Relaxed structures: P-3m1 CaMg2Bi2(0001) on P63/mmc MoSe2(0001)

4 cells of CaMg2Bi2(0001) on 9 of MoSe2(0001), with [1-210] along [11-20]; the film is strained by +4.9% and +4.9% in the plane and −3.2% along its normal. The learned potential PET-MAD placed the film on the substrate, for up to three pairs of terminations. DFT then relaxed up to 6 Å on each side of the interface, with the rest of the substrate held and the rest of the film rigid, and the same atoms of each slab alone.

The interface (24 Bi, 12 Ca, 24 Mg, 36 Mo and 72 Se atoms), relaxed in r2SCAN+rVV10:
168
Lattice="9.9299 0 0 -4.9649 8.5995 0 0 0 60.48" pbc="T T F"
Se 1.66 0.955 7.554
Se 4.97 0.955 7.554
Se 8.28 0.955 7.554
Se 0.005 3.822 7.554
Se 3.315 3.822 7.554
Se 6.625 3.822 7.554
Se -1.65 6.688 7.554
Se 1.66 6.688 7.554
Se 4.97 6.688 7.554
Mo 0.003 1.91 9.208
Mo 3.313 1.91 9.208
Mo 6.623 1.91 9.208
Mo -1.652 4.777 9.208
Mo 1.658 4.777 9.208
Mo 4.968 4.777 9.208
Mo -3.307 7.643 9.208
Mo 0.003 7.643 9.208
Mo 3.313 7.643 9.208
Se 1.657 0.954 10.857
Se 4.967 0.954 10.857
Se 8.277 0.954 10.857
Se 0.002 3.82 10.857
Se 3.312 3.82 10.857
Se 6.622 3.82 10.857
Se -1.653 6.687 10.857
Se 1.657 6.687 10.857
Se 4.967 6.687 10.857
Se 0 1.911 14.142
Se 3.31 1.911 14.142
Se 6.62 1.911 14.142
Se -1.655 4.777 14.142
Se 1.655 4.777 14.142
Se 4.965 4.777 14.142
Se -3.31 7.644 14.142
Se 0 7.644 14.142
Se 3.31 7.644 14.142
Mo 1.655 0.956 15.802
Mo 4.965 0.956 15.802
Mo 8.275 0.956 15.802
Mo 0 3.822 15.802
Mo 3.31 3.822 15.802
Mo 6.62 3.822 15.802
Mo -1.655 6.689 15.802
Mo 1.655 6.689 15.802
Mo 4.965 6.689 15.802
Se 0 1.911 17.461
Se 3.31 1.911 17.461
Se 6.62 1.911 17.461
Se -1.655 4.777 17.461
Se 1.655 4.777 17.461
Se 4.965 4.777 17.461
Se -3.31 7.644 17.461
Se 0 7.644 17.461
Se 3.31 7.644 17.461
Se 1.655 0.956 20.705
Se 4.965 0.956 20.705
Se 8.275 0.956 20.705
Se 0 3.822 20.705
Se 3.31 3.822 20.705
Se 6.62 3.822 20.705
Se -1.655 6.689 20.705
Se 1.655 6.689 20.705
Se 4.965 6.689 20.705
Mo 0 1.911 22.364
Mo 3.31 1.911 22.364
Mo 6.62 1.911 22.364
Mo -1.655 4.777 22.364
Mo 1.655 4.777 22.364
Mo 4.965 4.777 22.364
Mo -3.31 7.644 22.364
Mo 0 7.644 22.364
Mo 3.31 7.644 22.364
Se 1.655 0.956 24.024
Se 4.965 0.956 24.024
Se 8.275 0.956 24.024
Se 0 3.822 24.024
Se 3.31 3.822 24.024
Se 6.62 3.822 24.024
Se -1.655 6.689 24.024
Se 1.655 6.689 24.024
Se 4.965 6.689 24.024
Se -0.007 1.927 27.204
Se -3.305 7.637 27.205
Se 3.291 7.638 27.208
Se 3.324 1.925 27.26
Se 6.594 1.924 27.262
Se -1.669 4.774 27.258
Se 1.657 4.776 27.26
Se 4.959 4.755 27.265
Se -0.005 7.654 27.259
Mo 4.958 0.949 28.935
Mo 1.639 0.952 28.853
Mo 8.28 0.951 28.857
Mo -0.006 3.818 28.899
Mo 3.296 3.825 28.938
Mo 6.621 3.827 28.938
Mo -1.665 6.693 28.899
Mo 1.653 6.693 28.903
Mo 4.959 6.702 28.859
Se -0.005 1.893 30.519
Se -3.333 7.658 30.52
Se 3.321 7.657 30.525
Se 3.267 1.89 30.575
Se 6.649 1.89 30.574
Se -1.64 4.791 30.586
Se 1.628 4.789 30.588
Se 4.958 4.819 30.576
Se -0.008 7.624 30.587
Mg -0.051 5.682 33.204
Mg 2.48 1.415 33.333
Mg 7.353 1.414 33.331
Mg 4.916 5.637 33.331
Bi -0.049 2.834 34.041
Bi -2.514 7.111 34.035
Bi 2.418 7.111 34.036
Bi 4.917 2.822 34.148
Ca 4.915 8.552 35.849
Ca 2.412 4.266 35.881
Ca 7.416 4.264 35.884
Ca -0.049 8.53 35.882
Bi 2.43 1.383 37.642
Bi 7.403 1.383 37.642
Bi 4.916 5.689 37.642
Bi -0.048 5.685 37.66
Mg -0.049 2.819 38.571
Mg 4.916 2.819 38.571
Mg -2.531 7.119 38.571
Mg 2.433 7.119 38.571
Mg 2.433 1.385 40.591
Mg 7.398 1.385 40.591
Mg -0.049 5.685 40.591
Mg 4.916 5.685 40.591
Bi -0.051 2.818 41.509
Bi 4.914 2.818 41.509
Bi -2.534 7.118 41.509
Bi 2.431 7.118 41.509
Ca 2.433 4.251 43.285
Ca 7.398 4.251 43.285
Ca -0.05 8.551 43.285
Ca 4.915 8.551 43.285
Bi 2.433 1.384 45.058
Bi 7.398 1.384 45.058
Bi -0.05 5.684 45.058
Bi 4.915 5.684 45.058
Mg -0.049 2.819 45.975
Mg 4.916 2.819 45.975
Mg -2.531 7.119 45.975
Mg 2.433 7.119 45.975
Mg 2.433 1.385 47.995
Mg 7.398 1.385 47.995
Mg -0.049 5.685 47.995
Mg 4.916 5.685 47.995
Bi -0.051 2.818 48.913
Bi 4.914 2.818 48.913
Bi -2.534 7.118 48.913
Bi 2.431 7.118 48.913
Ca 2.435 4.254 50.675
Ca 7.4 4.254 50.675
Ca -0.047 8.553 50.675
Ca 4.917 8.553 50.675
Bi 2.428 1.388 52.563
Bi 7.393 1.388 52.563
Bi -0.054 5.688 52.563
Bi 4.91 5.688 52.563
Mg -0.054 2.82 52.998
Mg 4.911 2.82 52.998
Mg -2.536 7.12 52.998
Mg 2.429 7.12 52.998

The strained slab of P-3m1 CaMg2Bi2(0001) alone (24 Bi, 12 Ca and 24 Mg atoms), relaxed in r2SCAN+rVV10:
60
Lattice="9.9299 0 0 -4.9649 8.5995 0 0 0 33.6" pbc="T T F"
Mg 2.428 1.388 7.01
Mg 7.393 1.388 7.01
Mg -0.054 5.688 7.009
Mg 4.911 5.688 7.01
Bi -0.054 2.821 7.484
Bi 4.911 2.821 7.484
Bi -2.536 7.121 7.484
Bi 2.429 7.121 7.485
Ca 2.43 4.252 9.409
Ca 7.396 4.252 9.409
Ca -0.052 8.552 9.409
Ca 4.913 8.551 9.409
Bi 2.431 1.385 11.16
Bi 7.396 1.385 11.16
Bi -0.052 5.685 11.161
Bi 4.913 5.685 11.16
Mg -0.052 2.819 12.089
Mg 4.913 2.819 12.089
Mg -2.535 7.118 12.089
Mg 2.43 7.118 12.089
Mg 2.43 1.385 14.109
Mg 7.395 1.385 14.109
Mg -0.053 5.685 14.109
Mg 4.912 5.685 14.109
Bi -0.054 2.818 15.027
Bi 4.911 2.818 15.027
Bi -2.537 7.117 15.027
Bi 2.428 7.117 15.027
Ca 2.43 4.251 16.803
Ca 7.394 4.251 16.803
Ca -0.053 8.55 16.803
Ca 4.912 8.55 16.803
Bi 2.429 1.384 18.576
Bi 7.394 1.384 18.576
Bi -0.053 5.684 18.576
Bi 4.912 5.684 18.576
Mg -0.052 2.819 19.493
Mg 4.913 2.819 19.493
Mg -2.535 7.118 19.493
Mg 2.43 7.118 19.493
Mg 2.43 1.385 21.513
Mg 7.395 1.385 21.513
Mg -0.053 5.685 21.513
Mg 4.912 5.685 21.513
Bi -0.054 2.818 22.431
Bi 4.911 2.818 22.431
Bi -2.537 7.117 22.431
Bi 2.428 7.117 22.431
Ca 2.432 4.254 24.193
Ca 7.397 4.254 24.193
Ca -0.051 8.553 24.193
Ca 4.914 8.553 24.193
Bi 2.425 1.388 26.081
Bi 7.39 1.388 26.081
Bi -0.058 5.688 26.081
Bi 4.907 5.688 26.081
Mg -0.057 2.82 26.516
Mg 4.908 2.82 26.516
Mg -2.539 7.12 26.516
Mg 2.425 7.12 26.516
